Relaxed structures from a DFT study of an adlayer of CH on Rh(211)

They can include metastable forms and reference structures, such as a clean host or a free molecule. Learned potentials proposed many of the starting structures, and made any amorphous part.

A slab (CHRh72), relaxed in rev-vdW-DF2 with the first 36 atoms held:
74
Lattice="10.4379 0 0 -2.0876 10.227 0 0 0 25" pbc="T T F"
Rh 9.394 0.852 6
Rh 7.307 2.557 6
Rh 5.219 4.261 6
Rh 3.131 5.966 6
Rh 1.044 7.67 6
Rh -1.044 9.375 6
Rh 3.479 0 6.778
Rh 1.392 1.704 6.778
Rh -0.696 3.409 6.778
Rh 7.654 5.114 6.778
Rh 5.567 6.818 6.778
Rh 3.479 8.523 6.778
Rh 5.915 0.852 7.556
Rh 3.827 2.557 7.556
Rh 1.74 4.261 7.556
Rh -0.348 5.966 7.556
Rh 8.002 7.67 7.556
Rh 5.915 9.375 7.556
Rh 0 0 8.334
Rh 8.35 1.704 8.334
Rh 6.263 3.409 8.334
Rh 4.175 5.114 8.334
Rh 2.088 6.818 8.334
Rh 0 8.523 8.334
Rh 2.436 0.852 9.112
Rh 0.348 2.557 9.112
Rh 8.698 4.261 9.112
Rh 6.611 5.966 9.112
Rh 4.523 7.67 9.112
Rh 2.436 9.375 9.112
Rh 6.959 0 9.89
Rh 4.871 1.704 9.89
Rh 2.783 3.409 9.89
Rh 0.696 5.114 9.89
Rh -1.392 6.818 9.89
Rh 6.959 8.523 9.89
Rh 9.382 0.839 10.648
Rh 1.033 7.656 10.648
Rh 7.295 2.541 10.656
Rh 5.204 4.242 10.655
Rh 3.118 5.951 10.656
Rh -1.055 9.362 10.65
Rh 1.366 1.673 11.403
Rh 9.723 3.386 11.393
Rh 7.633 5.085 11.4
Rh 5.543 6.791 11.4
Rh 3.461 8.499 11.393
Rh 1.367 10.196 11.403
Rh 7.989 7.654 12.148
Rh 5.917 0.848 12.179
Rh 3.825 2.555 12.175
Rh 1.735 4.263 12.179
Rh -0.354 5.965 12.179
Rh 5.916 9.369 12.179
Rh 8.361 1.684 13.032
Rh 6.267 3.41 13.04
Rh 4.176 5.118 13.04
Rh 2.066 6.824 13.032
Rh 0.025 0.008 13.099
Rh 0.003 8.549 13.099
Rh 2.47 0.894 13.71
Rh 0.338 2.571 13.703
Rh 8.682 4.224 13.687
Rh 6.598 5.95 13.694
Rh 4.49 7.647 13.687
Rh 2.452 9.368 13.703
Rh 4.863 1.675 14.416
Rh 2.757 3.396 14.416
Rh 0.638 5.074 14.413
Rh 9.023 6.801 14.432
Rh 6.946 8.496 14.432
Rh 4.844 10.163 14.413
C -1.442 8.887 14.586
H -1.104 9.303 15.557

A slab (CHRh72), relaxed in rev-vdW-DF2 with the first 36 atoms held:
74
Lattice="10.4379 0 0 -2.0876 10.227 0 0 0 25" pbc="T T F"
Rh 9.394 0.852 6
Rh 7.307 2.557 6
Rh 5.219 4.261 6
Rh 3.131 5.966 6
Rh 1.044 7.67 6
Rh -1.044 9.375 6
Rh 3.479 0 6.778
Rh 1.392 1.704 6.778
Rh -0.696 3.409 6.778
Rh 7.654 5.114 6.778
Rh 5.567 6.818 6.778
Rh 3.479 8.523 6.778
Rh 5.915 0.852 7.556
Rh 3.827 2.557 7.556
Rh 1.74 4.261 7.556
Rh -0.348 5.966 7.556
Rh 8.002 7.67 7.556
Rh 5.915 9.375 7.556
Rh 0 0 8.334
Rh 8.35 1.704 8.334
Rh 6.263 3.409 8.334
Rh 4.175 5.114 8.334
Rh 2.088 6.818 8.334
Rh 0 8.523 8.334
Rh 2.436 0.852 9.112
Rh 0.348 2.557 9.112
Rh 8.698 4.261 9.112
Rh 6.611 5.966 9.112
Rh 4.523 7.67 9.112
Rh 2.436 9.375 9.112
Rh 6.959 0 9.89
Rh 4.871 1.704 9.89
Rh 2.783 3.409 9.89
Rh 0.696 5.114 9.89
Rh -1.392 6.818 9.89
Rh 6.959 8.523 9.89
Rh 9.38 0.84 10.655
Rh 7.299 2.547 10.651
Rh 5.21 4.245 10.655
Rh 3.119 5.952 10.657
Rh 1.036 7.66 10.66
Rh -1.055 9.36 10.657
Rh 1.37 1.678 11.391
Rh 9.725 3.39 11.393
Rh 7.64 5.093 11.393
Rh 5.546 6.791 11.391
Rh 3.466 8.505 11.408
Rh 1.377 10.211 11.408
Rh 5.92 0.859 12.176
Rh 3.826 2.54 12.175
Rh 1.736 4.259 12.177
Rh -0.35 5.963 12.177
Rh 8.001 7.666 12.177
Rh 5.898 9.37 12.174
Rh 8.344 1.713 13.028
Rh 6.272 3.405 13.028
Rh 4.174 5.096 13.031
Rh 8.333 10.222 13.031
Rh 2.091 6.813 13.051
Rh -0.006 8.525 13.051
Rh 2.383 0.852 13.687
Rh 0.333 2.552 13.692
Rh 8.694 4.256 13.699
Rh 6.609 5.95 13.692
Rh 4.533 7.619 13.687
Rh 2.387 9.315 13.752
Rh 2.737 3.365 14.418
Rh 0.661 5.073 14.416
Rh 9.013 6.776 14.416
Rh 6.925 8.468 14.418
Rh 4.817 1.753 14.489
Rh 4.93 10.184 14.489
C 5.243 0.029 15.306
H 2.934 9.986 16.357

A slab (CHRh72), relaxed in rev-vdW-DF2 with the first 36 atoms held:
74
Lattice="10.4379 0 0 -2.0876 10.227 0 0 0 25" pbc="T T F"
Rh 9.394 0.852 6
Rh 7.307 2.557 6
Rh 5.219 4.261 6
Rh 3.131 5.966 6
Rh 1.044 7.67 6
Rh -1.044 9.375 6
Rh 3.479 0 6.778
Rh 1.392 1.704 6.778
Rh -0.696 3.409 6.778
Rh 7.654 5.114 6.778
Rh 5.567 6.818 6.778
Rh 3.479 8.523 6.778
Rh 5.915 0.852 7.556
Rh 3.827 2.557 7.556
Rh 1.74 4.261 7.556
Rh -0.348 5.966 7.556
Rh 8.002 7.67 7.556
Rh 5.915 9.375 7.556
Rh 0 0 8.334
Rh 8.35 1.704 8.334
Rh 6.263 3.409 8.334
Rh 4.175 5.114 8.334
Rh 2.088 6.818 8.334
Rh 0 8.523 8.334
Rh 2.436 0.852 9.112
Rh 0.348 2.557 9.112
Rh 8.698 4.261 9.112
Rh 6.611 5.966 9.112
Rh 4.523 7.67 9.112
Rh 2.436 9.375 9.112
Rh 6.959 0 9.89
Rh 4.871 1.704 9.89
Rh 2.783 3.409 9.89
Rh 0.696 5.114 9.89
Rh -1.392 6.818 9.89
Rh 6.959 8.523 9.89
Rh 9.389 0.845 10.649
Rh -1.05 9.368 10.649
Rh 7.297 2.541 10.651
Rh 5.211 4.25 10.661
Rh 3.122 5.956 10.661
Rh 1.03 7.658 10.651
Rh 1.373 1.682 11.391
Rh 9.719 3.386 11.397
Rh 7.624 5.089 11.4
Rh 5.554 6.802 11.39
Rh 3.462 8.488 11.4
Rh 1.374 10.2 11.397
Rh 5.912 0.845 12.172
Rh 3.823 2.558 12.183
Rh 1.741 4.258 12.183
Rh -0.355 5.961 12.172
Rh 7.993 7.676 12.174
Rh 5.923 9.367 12.174
Rh 0 0 13.037
Rh 8.352 1.697 13.04
Rh 6.277 3.373 13.019
Rh 2.049 6.824 13.018
Rh -0.008 8.522 13.04
Rh 4.151 5.084 13.093
Rh 2.421 0.835 13.692
Rh 0.333 2.539 13.692
Rh 8.688 4.247 13.703
Rh 2.423 9.362 13.703
Rh 6.653 5.948 13.793
Rh 4.497 7.708 13.793
Rh 4.827 1.657 14.415
Rh 2.715 3.325 14.437
Rh 0.658 5.061 14.415
Rh 9.031 6.779 14.417
Rh 6.973 8.541 14.43
Rh 4.835 10.205 14.417
C 4.896 5.997 14.68
H 4.709 5.768 15.743

A slab (CHRh72), relaxed in rev-vdW-DF2 with the first 36 atoms held:
74
Lattice="10.4379 0 0 -2.0876 10.227 0 0 0 25" pbc="T T F"
Rh 9.394 0.852 6
Rh 7.307 2.557 6
Rh 5.219 4.261 6
Rh 3.131 5.966 6
Rh 1.044 7.67 6
Rh -1.044 9.375 6
Rh 3.479 0 6.778
Rh 1.392 1.704 6.778
Rh -0.696 3.409 6.778
Rh 7.654 5.114 6.778
Rh 5.567 6.818 6.778
Rh 3.479 8.523 6.778
Rh 5.915 0.852 7.556
Rh 3.827 2.557 7.556
Rh 1.74 4.261 7.556
Rh -0.348 5.966 7.556
Rh 8.002 7.67 7.556
Rh 5.915 9.375 7.556
Rh 0 0 8.334
Rh 8.35 1.704 8.334
Rh 6.263 3.409 8.334
Rh 4.175 5.114 8.334
Rh 2.088 6.818 8.334
Rh 0 8.523 8.334
Rh 2.436 0.852 9.112
Rh 0.348 2.557 9.112
Rh 8.698 4.261 9.112
Rh 6.611 5.966 9.112
Rh 4.523 7.67 9.112
Rh 2.436 9.375 9.112
Rh 6.959 0 9.89
Rh 4.871 1.704 9.89
Rh 2.783 3.409 9.89
Rh 0.696 5.114 9.89
Rh -1.392 6.818 9.89
Rh 6.959 8.523 9.89
Rh 9.378 0.843 10.644
Rh 5.218 4.26 10.638
Rh 1.038 7.652 10.644
Rh 7.295 2.543 10.653
Rh 3.121 5.951 10.653
Rh -1.055 9.361 10.664
Rh 1.376 1.677 11.403
Rh 9.724 3.383 11.392
Rh 7.637 5.089 11.393
Rh 5.547 6.796 11.393
Rh 3.458 8.5 11.392
Rh 1.368 10.206 11.403
Rh 5.913 0.851 12.176
Rh 3.839 2.571 12.16
Rh 1.739 4.259 12.176
Rh -0.35 5.981 12.179
Rh 7.986 7.65 12.18
Rh 5.93 9.376 12.179
Rh 8.36 1.703 13.033
Rh 6.259 3.4 13.032
Rh 4.168 5.108 13.032
Rh 2.084 6.827 13.033
Rh 0.001 8.497 13.132
Rh 8.325 10.223 13.133
Rh 0.325 2.594 13.705
Rh 8.685 4.245 13.69
Rh 6.58 5.929 13.689
Rh 4.51 7.654 13.69
Rh 2.476 9.36 13.705
Rh 2.432 0.848 13.789
Rh 4.837 1.658 14.407
Rh 2.745 3.366 14.407
Rh 0.657 5.083 14.412
Rh 8.968 6.718 14.433
Rh 6.876 8.426 14.433
Rh 4.849 10.183 14.412
C -0.817 9.652 14.529
H -0.953 9.485 15.61

A slab (C4H4Rh72), relaxed in rev-vdW-DF2 with the first 36 atoms held:
80
Lattice="10.4379 0 0 -2.0876 10.227 0 0 0 25" pbc="T T F"
Rh 9.394 0.852 6
Rh 7.307 2.557 6
Rh 5.219 4.261 6
Rh 3.131 5.966 6
Rh 1.044 7.67 6
Rh -1.044 9.375 6
Rh 3.479 0 6.778
Rh 1.392 1.704 6.778
Rh -0.696 3.409 6.778
Rh 7.654 5.114 6.778
Rh 5.567 6.818 6.778
Rh 3.479 8.523 6.778
Rh 5.915 0.852 7.556
Rh 3.827 2.557 7.556
Rh 1.74 4.261 7.556
Rh -0.348 5.966 7.556
Rh 8.002 7.67 7.556
Rh 5.915 9.375 7.556
Rh 0 0 8.334
Rh 8.35 1.704 8.334
Rh 6.263 3.409 8.334
Rh 4.175 5.114 8.334
Rh 2.088 6.818 8.334
Rh 0 8.523 8.334
Rh 2.436 0.852 9.112
Rh 0.348 2.557 9.112
Rh 8.698 4.261 9.112
Rh 6.611 5.966 9.112
Rh 4.523 7.67 9.112
Rh 2.436 9.375 9.112
Rh 6.959 0 9.89
Rh 4.871 1.704 9.89
Rh 2.783 3.409 9.89
Rh 0.696 5.114 9.89
Rh -1.392 6.818 9.89
Rh 6.959 8.523 9.89
Rh 9.389 0.844 10.648
Rh 7.29 2.538 10.646
Rh 5.197 4.25 10.647
Rh 3.126 5.958 10.648
Rh 1.027 7.651 10.646
Rh -1.066 9.364 10.647
Rh 1.379 1.695 11.406
Rh 9.726 3.385 11.424
Rh 7.622 5.076 11.401
Rh 5.554 6.809 11.406
Rh 3.463 8.499 11.424
Rh 1.359 10.19 11.401
Rh 5.905 0.823 12.155
Rh 3.811 2.546 12.178
Rh 1.751 4.267 12.179
Rh -0.358 5.937 12.155
Rh 7.986 7.659 12.178
Rh 5.927 9.38 12.179
Rh 10.424 0.004 13.033
Rh 4.161 5.118 13.033
Rh 8.351 1.726 13.096
Rh 6.272 3.415 13.072
Rh 2.087 6.839 13.095
Rh 0.01 8.528 13.072
Rh 2.423 0.818 13.686
Rh 8.687 4.301 13.706
Rh 6.598 5.931 13.686
Rh 2.424 9.414 13.706
Rh 0.322 2.492 13.779
Rh 4.497 7.605 13.779
Rh 4.874 1.707 14.447
Rh -1.389 6.82 14.447
Rh 6.936 0.019 14.514
Rh 2.844 3.352 14.498
Rh 0.674 5.133 14.514
Rh 7.019 8.465 14.498
C 6.917 2.126 14.587
C 0.653 7.24 14.587
C 1.084 3.395 15.355
C 5.26 8.509 15.355
H 7.249 2.565 15.548
H 0.985 7.679 15.548
H 0.908 3.128 16.413
H 5.083 8.242 16.414

A slab (C4H4Rh72), relaxed in rev-vdW-DF2 with the first 36 atoms held:
80
Lattice="10.4379 0 0 -2.0876 10.227 0 0 0 25" pbc="T T F"
Rh 9.394 0.852 6
Rh 7.307 2.557 6
Rh 5.219 4.261 6
Rh 3.131 5.966 6
Rh 1.044 7.67 6
Rh -1.044 9.375 6
Rh 3.479 0 6.778
Rh 1.392 1.704 6.778
Rh -0.696 3.409 6.778
Rh 7.654 5.114 6.778
Rh 5.567 6.818 6.778
Rh 3.479 8.523 6.778
Rh 5.915 0.852 7.556
Rh 3.827 2.557 7.556
Rh 1.74 4.261 7.556
Rh -0.348 5.966 7.556
Rh 8.002 7.67 7.556
Rh 5.915 9.375 7.556
Rh 0 0 8.334
Rh 8.35 1.704 8.334
Rh 6.263 3.409 8.334
Rh 4.175 5.114 8.334
Rh 2.088 6.818 8.334
Rh 0 8.523 8.334
Rh 2.436 0.852 9.112
Rh 0.348 2.557 9.112
Rh 8.698 4.261 9.112
Rh 6.611 5.966 9.112
Rh 4.523 7.67 9.112
Rh 2.436 9.375 9.112
Rh 6.959 0 9.89
Rh 4.871 1.704 9.89
Rh 2.783 3.409 9.89
Rh 0.696 5.114 9.89
Rh -1.392 6.818 9.89
Rh 6.959 8.523 9.89
Rh 9.375 0.832 10.642
Rh 7.298 2.546 10.649
Rh 5.202 4.239 10.642
Rh 3.116 5.95 10.647
Rh 1.029 7.651 10.645
Rh -1.056 9.357 10.646
Rh 1.363 1.67 11.402
Rh 9.72 3.385 11.427
Rh 7.635 5.087 11.427
Rh 5.539 6.783 11.402
Rh 3.451 8.492 11.406
Rh 1.368 10.194 11.407
Rh 7.988 7.644 12.15
Rh 5.904 0.839 12.15
Rh 3.823 2.552 12.187
Rh 1.716 4.242 12.15
Rh -0.341 5.973 12.175
Rh 5.912 9.37 12.187
Rh 0.015 0.005 13.071
Rh 8.366 1.722 13.088
Rh 6.276 3.427 13.088
Rh 4.177 5.129 13.072
Rh 2.095 6.829 13.086
Rh 0.008 8.531 13.087
Rh 2.444 0.854 13.697
Rh 0.386 2.53 13.71
Rh 6.577 5.997 13.71
Rh 4.524 7.68 13.697
Rh 2.449 9.391 13.72
Rh 8.678 4.236 13.799
Rh 6.947 0.003 14.437
Rh 4.876 1.693 14.437
Rh 2.792 3.404 14.438
Rh 6.953 8.53 14.437
Rh 0.743 5.093 14.512
Rh 9.016 6.858 14.512
C 6.931 2.097 14.585
C 2.795 5.504 14.593
C -1.426 8.952 14.592
C -1.023 5.138 15.385
H 7.268 2.511 15.557
H 3.157 5.918 15.555
H -1.093 9.39 15.554
H 9.227 4.908 16.449

A slab (C4H4Rh72), relaxed in rev-vdW-DF2 with the first 36 atoms held:
80
Lattice="10.4379 0 0 -2.0876 10.227 0 0 0 25" pbc="T T F"
Rh 9.394 0.852 6
Rh 7.307 2.557 6
Rh 5.219 4.261 6
Rh 3.131 5.966 6
Rh 1.044 7.67 6
Rh -1.044 9.375 6
Rh 3.479 0 6.778
Rh 1.392 1.704 6.778
Rh -0.696 3.409 6.778
Rh 7.654 5.114 6.778
Rh 5.567 6.818 6.778
Rh 3.479 8.523 6.778
Rh 5.915 0.852 7.556
Rh 3.827 2.557 7.556
Rh 1.74 4.261 7.556
Rh -0.348 5.966 7.556
Rh 8.002 7.67 7.556
Rh 5.915 9.375 7.556
Rh 0 0 8.334
Rh 8.35 1.704 8.334
Rh 6.263 3.409 8.334
Rh 4.175 5.114 8.334
Rh 2.088 6.818 8.334
Rh 0 8.523 8.334
Rh 2.436 0.852 9.112
Rh 0.348 2.557 9.112
Rh 8.698 4.261 9.112
Rh 6.611 5.966 9.112
Rh 4.523 7.67 9.112
Rh 2.436 9.375 9.112
Rh 6.959 0 9.89
Rh 4.871 1.704 9.89
Rh 2.783 3.409 9.89
Rh 0.696 5.114 9.89
Rh -1.392 6.818 9.89
Rh 6.959 8.523 9.89
Rh 9.379 0.839 10.643
Rh 7.299 2.544 10.649
Rh 1.03 7.652 10.648
Rh -1.059 9.359 10.646
Rh 5.2 4.244 10.651
Rh 3.119 5.957 10.659
Rh 1.366 1.678 11.395
Rh 9.723 3.384 11.419
Rh 7.631 5.084 11.42
Rh 5.55 6.798 11.415
Rh 3.467 8.508 11.415
Rh 1.365 10.194 11.404
Rh 5.905 0.825 12.15
Rh 3.828 2.547 12.181
Rh 1.728 4.259 12.174
Rh -0.346 5.964 12.175
Rh 7.975 7.636 12.157
Rh 5.921 9.382 12.168
Rh 4.18 5.097 13.035
Rh 2.058 6.84 13.032
Rh 0 0.005 13.066
Rh 8.364 1.705 13.102
Rh 6.292 3.409 13.089
Rh -0.012 8.545 13.074
Rh 2.444 0.875 13.703
Rh 0.388 2.534 13.707
Rh 6.581 5.948 13.695
Rh 2.401 9.383 13.703
Rh 8.703 4.235 13.786
Rh 4.443 7.585 13.765
Rh 4.873 1.696 14.436
Rh 2.768 3.374 14.421
Rh 6.915 0.008 14.502
Rh 0.775 5.079 14.502
Rh 9.036 6.854 14.511
Rh 6.974 8.506 14.495
C 6.924 2.106 14.598
C -1.416 8.95 14.59
C 5.192 8.483 15.347
C -0.975 5.135 15.37
H 7.246 2.527 15.57
H -1.071 9.377 15.552
H 9.277 4.869 16.427
H 4.989 8.233 16.402

A slab (C4H4Rh72), relaxed in rev-vdW-DF2 with the first 36 atoms held:
80
Lattice="10.4379 0 0 -2.0876 10.227 0 0 0 25" pbc="T T F"
Rh 9.394 0.852 6
Rh 7.307 2.557 6
Rh 5.219 4.261 6
Rh 3.131 5.966 6
Rh 1.044 7.67 6
Rh -1.044 9.375 6
Rh 3.479 0 6.778
Rh 1.392 1.704 6.778
Rh -0.696 3.409 6.778
Rh 7.654 5.114 6.778
Rh 5.567 6.818 6.778
Rh 3.479 8.523 6.778
Rh 5.915 0.852 7.556
Rh 3.827 2.557 7.556
Rh 1.74 4.261 7.556
Rh -0.348 5.966 7.556
Rh 8.002 7.67 7.556
Rh 5.915 9.375 7.556
Rh 0 0 8.334
Rh 8.35 1.704 8.334
Rh 6.263 3.409 8.334
Rh 4.175 5.114 8.334
Rh 2.088 6.818 8.334
Rh 0 8.523 8.334
Rh 2.436 0.852 9.112
Rh 0.348 2.557 9.112
Rh 8.698 4.261 9.112
Rh 6.611 5.966 9.112
Rh 4.523 7.67 9.112
Rh 2.436 9.375 9.112
Rh 6.959 0 9.89
Rh 4.871 1.704 9.89
Rh 2.783 3.409 9.89
Rh 0.696 5.114 9.89
Rh -1.392 6.818 9.89
Rh 6.959 8.523 9.89
Rh 9.379 0.842 10.647
Rh 7.302 2.541 10.649
Rh 5.204 4.243 10.647
Rh 3.117 5.958 10.649
Rh 1.037 7.653 10.647
Rh -1.061 9.353 10.645
Rh 1.362 1.674 11.401
Rh 9.732 3.396 11.406
Rh 7.632 5.086 11.421
Rh 5.544 6.791 11.421
Rh 3.469 8.51 11.406
Rh 1.368 10.192 11.401
Rh 5.913 0.836 12.179
Rh 3.813 2.539 12.15
Rh 1.724 4.256 12.179
Rh -0.34 5.969 12.175
Rh 7.977 7.639 12.159
Rh 5.916 9.383 12.175
Rh 8.356 1.69 13.034
Rh 2.073 6.821 13.034
Rh 0.02 0.003 13.073
Rh 6.267 3.423 13.087
Rh 4.188 5.12 13.087
Rh -0.001 8.543 13.073
Rh 2.459 0.882 13.712
Rh 0.345 2.52 13.69
Rh 6.617 5.973 13.697
Rh 2.4 9.365 13.69
Rh 8.673 4.187 13.77
Rh 4.456 7.631 13.77
Rh 4.866 1.702 14.448
Rh 2.782 3.404 14.448
Rh 6.888 0.047 14.497
Rh 0.757 5.054 14.497
Rh -1.397 6.844 14.506
Rh 6.985 8.523 14.506
C 4.832 3.788 14.584
C -1.396 8.943 14.588
C -1.01 5.099 15.345
C 5.198 8.553 15.345
H 5.182 4.216 15.545
H -1.05 9.368 15.55
H 9.244 4.819 16.398
H 4.961 8.317 16.398

A slab (C6H6Rh72), relaxed in rev-vdW-DF2 with the first 36 atoms held:
84
Lattice="10.4379 0 0 -2.0876 10.227 0 0 0 25" pbc="T T F"
Rh 9.394 0.852 6
Rh 7.307 2.557 6
Rh 5.219 4.261 6
Rh 3.131 5.966 6
Rh 1.044 7.67 6
Rh -1.044 9.375 6
Rh 3.479 0 6.778
Rh 1.392 1.704 6.778
Rh -0.696 3.409 6.778
Rh 7.654 5.114 6.778
Rh 5.567 6.818 6.778
Rh 3.479 8.523 6.778
Rh 5.915 0.852 7.556
Rh 3.827 2.557 7.556
Rh 1.74 4.261 7.556
Rh -0.348 5.966 7.556
Rh 8.002 7.67 7.556
Rh 5.915 9.375 7.556
Rh 0 0 8.334
Rh 8.35 1.704 8.334
Rh 6.263 3.409 8.334
Rh 4.175 5.114 8.334
Rh 2.088 6.818 8.334
Rh 0 8.523 8.334
Rh 2.436 0.852 9.112
Rh 0.348 2.557 9.112
Rh 8.698 4.261 9.112
Rh 6.611 5.966 9.112
Rh 4.523 7.67 9.112
Rh 2.436 9.375 9.112
Rh 6.959 0 9.89
Rh 4.871 1.704 9.89
Rh 2.783 3.409 9.89
Rh 0.696 5.114 9.89
Rh -1.392 6.818 9.89
Rh 6.959 8.523 9.89
Rh 9.377 0.831 10.645
Rh 7.296 2.544 10.648
Rh 5.202 4.24 10.645
Rh 3.121 5.953 10.648
Rh 1.026 7.649 10.645
Rh -1.054 9.362 10.648
Rh 1.371 1.68 11.421
Rh 9.722 3.383 11.421
Rh 7.633 5.089 11.421
Rh 5.547 6.792 11.421
Rh 3.458 8.498 11.421
Rh 1.372 10.201 11.421
Rh 5.887 0.819 12.155
Rh 3.83 2.56 12.173
Rh 1.712 4.228 12.155
Rh -0.345 5.969 12.173
Rh 7.975 7.637 12.155
Rh 5.917 9.378 12.173
Rh 0.005 0.008 13.073
Rh 8.358 1.711 13.073
Rh 6.267 3.417 13.073
Rh 4.182 5.12 13.074
Rh 2.093 6.827 13.073
Rh 0.007 8.529 13.074
Rh 0.342 2.55 13.706
Rh 6.605 5.958 13.706
Rh 2.43 9.368 13.706
Rh 2.408 0.818 13.797
Rh 8.67 4.227 13.797
Rh 4.496 7.637 13.796
Rh 6.945 0.034 14.509
Rh 4.906 1.698 14.51
Rh 2.77 3.441 14.509
Rh 0.731 5.107 14.508
Rh 9.033 6.851 14.509
Rh 6.994 8.516 14.509
C 6.96 2.131 14.595
C 2.782 5.539 14.595
C -1.391 8.949 14.595
C 3.144 1.72 15.39
C -1.031 5.129 15.389
C 5.232 8.539 15.389
H 7.293 2.54 15.567
H 3.115 5.947 15.568
H -1.057 9.358 15.567
H 9.213 4.894 16.45
H 5.04 8.303 16.45
H 2.953 1.484 16.451

A slab (C6H6Rh72), relaxed in rev-vdW-DF2 with the first 36 atoms held:
84
Lattice="10.4379 0 0 -2.0876 10.227 0 0 0 25" pbc="T T F"
Rh 9.394 0.852 6
Rh 7.307 2.557 6
Rh 5.219 4.261 6
Rh 3.131 5.966 6
Rh 1.044 7.67 6
Rh -1.044 9.375 6
Rh 3.479 0 6.778
Rh 1.392 1.704 6.778
Rh -0.696 3.409 6.778
Rh 7.654 5.114 6.778
Rh 5.567 6.818 6.778
Rh 3.479 8.523 6.778
Rh 5.915 0.852 7.556
Rh 3.827 2.557 7.556
Rh 1.74 4.261 7.556
Rh -0.348 5.966 7.556
Rh 8.002 7.67 7.556
Rh 5.915 9.375 7.556
Rh 0 0 8.334
Rh 8.35 1.704 8.334
Rh 6.263 3.409 8.334
Rh 4.175 5.114 8.334
Rh 2.088 6.818 8.334
Rh 0 8.523 8.334
Rh 2.436 0.852 9.112
Rh 0.348 2.557 9.112
Rh 8.698 4.261 9.112
Rh 6.611 5.966 9.112
Rh 4.523 7.67 9.112
Rh 2.436 9.375 9.112
Rh 6.959 0 9.89
Rh 4.871 1.704 9.89
Rh 2.783 3.409 9.89
Rh 0.696 5.114 9.89
Rh -1.392 6.818 9.89
Rh 6.959 8.523 9.89
Rh 7.291 2.537 10.644
Rh 1.028 7.65 10.644
Rh 9.392 0.837 10.654
Rh 5.204 4.256 10.654
Rh 3.129 5.95 10.654
Rh -1.058 9.369 10.654
Rh 1.39 1.702 11.416
Rh 9.722 3.385 11.416
Rh 7.635 5.089 11.416
Rh 5.566 6.816 11.416
Rh 3.46 8.498 11.416
Rh 1.372 10.202 11.416
Rh 5.887 0.819 12.161
Rh 3.821 2.562 12.177
Rh 1.746 4.255 12.177
Rh -0.375 5.932 12.161
Rh 7.996 7.676 12.177
Rh 5.921 9.369 12.177
Rh 4.162 5.098 13.047
Rh 8.337 10.211 13.047
Rh 8.348 1.712 13.065
Rh 6.272 3.407 13.065
Rh 2.085 6.826 13.065
Rh 0.009 8.521 13.065
Rh 8.703 4.267 13.699
Rh 2.441 9.38 13.699
Rh 2.389 0.779 13.781
Rh 0.286 2.496 13.781
Rh 6.564 5.892 13.781
Rh 4.461 7.609 13.781
Rh 6.943 0.032 14.51
Rh 4.906 1.694 14.51
Rh 2.755 3.373 14.541
Rh 0.68 5.145 14.51
Rh -1.356 6.808 14.51
Rh 6.93 8.486 14.541
C 6.963 2.134 14.583
C 0.699 7.247 14.583
C 3.159 1.613 15.388
C 0.949 3.417 15.389
C 7.334 6.726 15.388
C 5.124 8.53 15.388
H 7.315 2.565 15.539
H 1.052 7.678 15.539
H 2.92 1.307 16.421
H 0.698 3.121 16.421
H 7.095 6.421 16.421
H 4.873 8.235 16.421

A slab (C6H6Rh72), relaxed in rev-vdW-DF2 with the first 36 atoms held:
84
Lattice="10.4379 0 0 -2.0876 10.227 0 0 0 25" pbc="T T F"
Rh 9.394 0.852 6
Rh 7.307 2.557 6
Rh 5.219 4.261 6
Rh 3.131 5.966 6
Rh 1.044 7.67 6
Rh -1.044 9.375 6
Rh 3.479 0 6.778
Rh 1.392 1.704 6.778
Rh -0.696 3.409 6.778
Rh 7.654 5.114 6.778
Rh 5.567 6.818 6.778
Rh 3.479 8.523 6.778
Rh 5.915 0.852 7.556
Rh 3.827 2.557 7.556
Rh 1.74 4.261 7.556
Rh -0.348 5.966 7.556
Rh 8.002 7.67 7.556
Rh 5.915 9.375 7.556
Rh 0 0 8.334
Rh 8.35 1.704 8.334
Rh 6.263 3.409 8.334
Rh 4.175 5.114 8.334
Rh 2.088 6.818 8.334
Rh 0 8.523 8.334
Rh 2.436 0.852 9.112
Rh 0.348 2.557 9.112
Rh 8.698 4.261 9.112
Rh 6.611 5.966 9.112
Rh 4.523 7.67 9.112
Rh 2.436 9.375 9.112
Rh 6.959 0 9.89
Rh 4.871 1.704 9.89
Rh 2.783 3.409 9.89
Rh 0.696 5.114 9.89
Rh -1.392 6.818 9.89
Rh 6.959 8.523 9.89
Rh 9.383 0.839 10.641
Rh 7.293 2.533 10.643
Rh 5.198 4.243 10.643
Rh 3.121 5.953 10.641
Rh 1.03 7.646 10.643
Rh -1.065 9.357 10.643
Rh 1.371 1.687 11.425
Rh 9.729 3.385 11.425
Rh 7.617 5.067 11.415
Rh 5.546 6.8 11.425
Rh 3.466 8.499 11.425
Rh 1.354 10.181 11.415
Rh 5.899 0.828 12.161
Rh 3.806 2.537 12.161
Rh 1.747 4.271 12.173
Rh -0.364 5.941 12.161
Rh 7.982 7.65 12.161
Rh 5.923 9.384 12.172
Rh 0.016 0.008 13.078
Rh 8.355 1.722 13.078
Rh 6.286 3.437 13.122
Rh 4.191 5.121 13.078
Rh 2.092 6.835 13.078
Rh 0.023 8.551 13.122
Rh 2.47 0.862 13.715
Rh 8.701 4.297 13.715
Rh 6.646 5.976 13.715
Rh 2.438 9.411 13.715
Rh 0.306 2.506 13.795
Rh 4.481 7.619 13.795
Rh 6.932 0.021 14.516
Rh 4.912 1.754 14.48
Rh 2.809 3.387 14.516
Rh 0.669 5.134 14.516
Rh -1.351 6.868 14.48
Rh 6.984 8.501 14.516
C 7.017 2.079 14.613
C 4.809 3.882 14.613
C 0.754 7.192 14.613
C -1.454 8.995 14.613
C 1.033 3.396 15.387
C 5.208 8.509 15.387
H 7.34 2.539 15.566
H 5.195 4.291 15.566
H 1.078 7.653 15.566
H -1.067 9.404 15.566
H 0.848 3.171 16.452
H 5.024 8.284 16.451
